Relaxed surfaces of Y12Pd6Al (Im-3)

Miller indices refer to the conventional cell with roughly a = 10.0 Å. A slab's termination, or an adsorbate's site, needn't be the most stable one. Unless it was free, the lattice is the bulk crystal's, which may come from another functional.

A (532) slab (7 Al, 42 Pd and 84 Y atoms), relaxed in r2SCAN with the first 47 atoms held:
133
Lattice="8.6126 0 0 -2.8709 35.3944 0 0 0 26.7139" pbc="T T F"
Y 5.624 18.383 11.225
Y 2.21 17.088 11.271
Pd 3.657 26.584 11.338
Y 0.117 5.493 11.422
Y 5.624 7.601 11.391
Y 5.081 14.675 11.435
Y 6.402 11.271 11.512
Pd 0.786 10.8 11.559
Pd -0.786 16.893 11.703
Pd 0.786 2.667 12.299
Pd 7.826 8.76 12.443
Y 2.21 8.289 12.49
Y 3.531 4.885 12.567
Y 2.988 11.959 12.611
Y -0.117 14.067 12.58
Y 6.402 2.472 12.73
Pd 2.085 28.37 12.664
Y 2.988 1.177 12.776
Y 5.624 32.355 12.839
Al 2.871 34.463 12.808
Y 2.21 31.059 12.885
Pd 6.528 5.162 12.951
Y 0.117 19.465 13.035
Y 5.624 21.573 13.004
Y 5.081 28.646 13.048
Y 6.402 25.243 13.125
Pd 0.786 24.772 13.172
Pd -0.786 30.865 13.316
Pd 0.786 16.638 13.912
Y 2.21 22.26 14.103
Pd -0.786 22.731 14.056
Y 3.531 18.857 14.18
Y 2.988 25.93 14.224
Y -0.117 28.038 14.193
Pd 4.956 6.947 14.277
Y 6.402 16.444 14.344
Al 5.742 13.04 14.421
Y 2.988 15.148 14.39
Y 5.081 9.637 14.498
Y -0.117 10.932 14.452
Y 8.495 0.15 14.618
Pd 6.528 19.133 14.565
Y 0.117 33.436 14.649
Y 0.661 3.82 14.738
Y 7.952 7.223 14.661
Pd 3.657 3.349 14.786
Pd 2.085 9.442 14.93
Y 8.277 1.594 7.827
Y -1.635 33.759 7.819
Y -0.812 24.55 8.073
Y 2.652 25.994 8.136
Y 5.942 29.946 8.089
Y 0.731 31.126 8.062
Pd -0.431 21.772 8.182
Y 2.265 22.366 8.15
Y 5.934 12.921 8.345
Y 2.789 15.002 8.388
Y 3.459 18.749 8.412
Pd 6.242 18.831 8.422
Pd 4.63 24.099 8.446
Al -0.042 27.96 8.359
Pd 1.29 33.877 8.38
Pd 6.701 10.299 9.014
Pd 2.188 0.581 9.164
Pd 4.912 16.44 9.191
Y -0.732 15.818 9.27
Y 5.637 21.521 9.339
Y 0.647 12.33 9.378
Y 3.713 9.832 9.526
Y 0.125 19.415 9.531
Y 5.646 4.593 9.674
Y 0.162 8.534 9.682
Pd 3.702 12.547 9.743
Y 5.146 0.817 9.825
Y 2.162 3.262 9.792
Y 5.832 26.869 9.825
Pd -2.05 32.145 9.841
Y 3.607 32.698 9.771
Al 2.875 6.543 9.936
Y 2.713 28.975 9.895
Pd 7.649 2.771 10.062
Pd 6.475 24.124 10.574
Pd 4.911 30.217 10.808
Y 0.023 0.118 10.944
Y -0.681 29.665 10.925
Pd 2.049 14.372 11.007
Y 0.599 26.292 10.963
Y 0.154 33.388 10.955
Y 0.082 22.624 11.112
Y 3.517 23.905 11.112
Al 2.863 20.481 11.176
Pd 0.755 30.552 15.531
Y 5.064 0.861 15.763
Pd 2.038 1.352 15.775
Y 5.896 4.515 15.773
Y 2.743 6.666 15.759
Pd 4.842 20.927 15.785
Y -0.085 24.939 15.946
Al 5.793 27.012 15.877
Y -2.208 30.379 15.902
Y 3.541 32.794 15.858
Y 5.093 23.675 16.049
Y 3.016 29.169 16.041
Y -0.118 14.135 16.08
Y -0.693 21.128 16.187
Pd -2.037 33.108 16.24
Y 2.942 11.998 16.257
Pd 3.769 17.01 16.377
Y 0.819 17.771 16.366
Pd 2.279 23.787 16.495
Pd 3.923 9.421 17.119
Pd 2.375 14.693 17.193
Y 5.162 14.738 17.206
Y 5.786 18.542 17.242
Al 0.028 5.596 17.262
Y 6.327 11.157 17.434
Pd 0.403 11.758 17.41
Y 2.765 3.598 17.533
Y 5.894 7.526 17.471
Y 0.79 8.978 17.492
Y 2.785 21.114 17.476
Pd 4.946 34.948 17.497
Y 7.785 2.266 17.688
Y -0.109 28.226 17.706
Y 3.228 26.148 17.862
Y 0.717 31.711 17.907
Y -0.627 35.154 17.897
Pd 3.499 31.326 18.226
Pd 4.787 1.747 18.281
Pd 4.088 23.49 18.57
Pd 2.329 28.863 18.692
Y 5.883 32.43 18.83
Y 2.737 34.472 18.901

A (411) slab (5 Al, 30 Pd and 60 Y atoms), relaxed in r2SCAN:
95
Lattice="14.0643 0 0 -7.0322 14.9174 0 0 0 29.3319" pbc="T T F"
Y 8.476 4.263 8.073
Y 5.8 6.483 8.649
Y 6.528 1.338 8.854
Pd 9.564 2.12 9.164
Y 2.13 7.395 9.244
Pd 6.043 3.851 9.63
Y 3.267 3.994 9.744
Pd 3.885 0.94 9.891
Pd -3.365 8.857 9.871
Y 4.922 10.319 10.091
Y 1.139 11.107 10.096
Y 2.218 14.422 10.135
Y 10.8 5.999 10.317
Al 0.116 5.203 10.374
Pd 8.028 5.746 10.381
Pd 4.615 7.531 10.712
Y -1.256 13.539 10.797
Y 12.104 2.612 10.891
Y 7.946 8.405 11.134
Y -0.806 8.223 11.217
Y -5.041 14.257 11.279
Y 8.45 3.061 11.448
Pd 2.573 9.294 11.364
Y -3.677 10.818 12.02
Pd 10.481 0.794 12.145
Y 4.899 1.892 12.177
Y 5.776 5.46 12.26
Pd -0.968 10.73 12.284
Y 1.283 2.903 12.41
Al 7.022 11.47 12.373
Y 2.196 6.395 12.477
Pd -3.513 7.946 12.466
Pd 0.967 12.614 12.484
Y 3.655 12.306 12.627
Pd -2.725 13.842 12.961
Y -1.24 5.256 13.271
Y 4.947 8.948 13.303
Y 6.169 14.763 13.354
Y 7.842 0.19 13.537
Pd 2.477 0.83 13.679
Y 9.202 5.945 13.698
Y 1.319 9.748 13.825
Pd -0.972 2.425 14.181
Y 10.402 2.596 14.425
Y 8.351 9.304 14.647
Pd 3.536 14.457 14.571
Al 7.032 3.315 14.666
Y -2.03 8.628 14.672
Y -1.319 12.243 14.685
Y -5.002 12.919 14.66
Pd 3.496 7.09 14.761
Y 3.662 4.034 14.907
Pd 0.972 4.205 15.151
Y 5.713 11.799 15.507
Y 4.862 0.685 15.634
Pd -2.477 5.8 15.653
Y 6.223 6.44 15.795
Y 0.863 6.785 15.978
Y 2.085 12.599 16.029
Y 1.24 1.374 16.061
Pd 9.757 7.705 16.371
Y 3.377 9.241 16.705
Pd 6.065 8.933 16.848
Y 11.868 0.235 16.855
Y -1.283 3.727 16.922
Pd -3.519 13.602 16.866
Al 0.01 10.077 16.959
Pd 8 10.818 17.048
Y 8.288 1.17 17.072
Y 9.165 4.738 17.155
Pd 3.583 5.836 17.187
Y -3.355 10.73 17.312
Y 5.614 3.569 17.884
Pd 4.459 12.253 17.968
Y -1.991 7.291 18.053
Y -6.226 13.324 18.115
Y -0.914 13.142 18.198
Y 1.961 4.018 18.441
Y 8.288 8.009 18.535
Pd 2.417 14.016 18.62
Y 3.265 0.631 19.015
Pd 6.037 0.884 18.951
Al -0.116 1.427 18.958
Y 4.814 7.125 19.197
Y 5.893 10.441 19.236
Y 2.11 11.228 19.241
Pd 10.179 5.69 19.441
Pd -3.667 12.69 19.46
Y 10.797 2.636 19.587
Pd 8.022 2.779 19.702
Y 4.902 14.153 20.087
Pd 4.5 4.51 20.168
Y 7.536 5.292 20.478
Y 8.265 0.147 20.683
Y 5.589 2.367 21.259
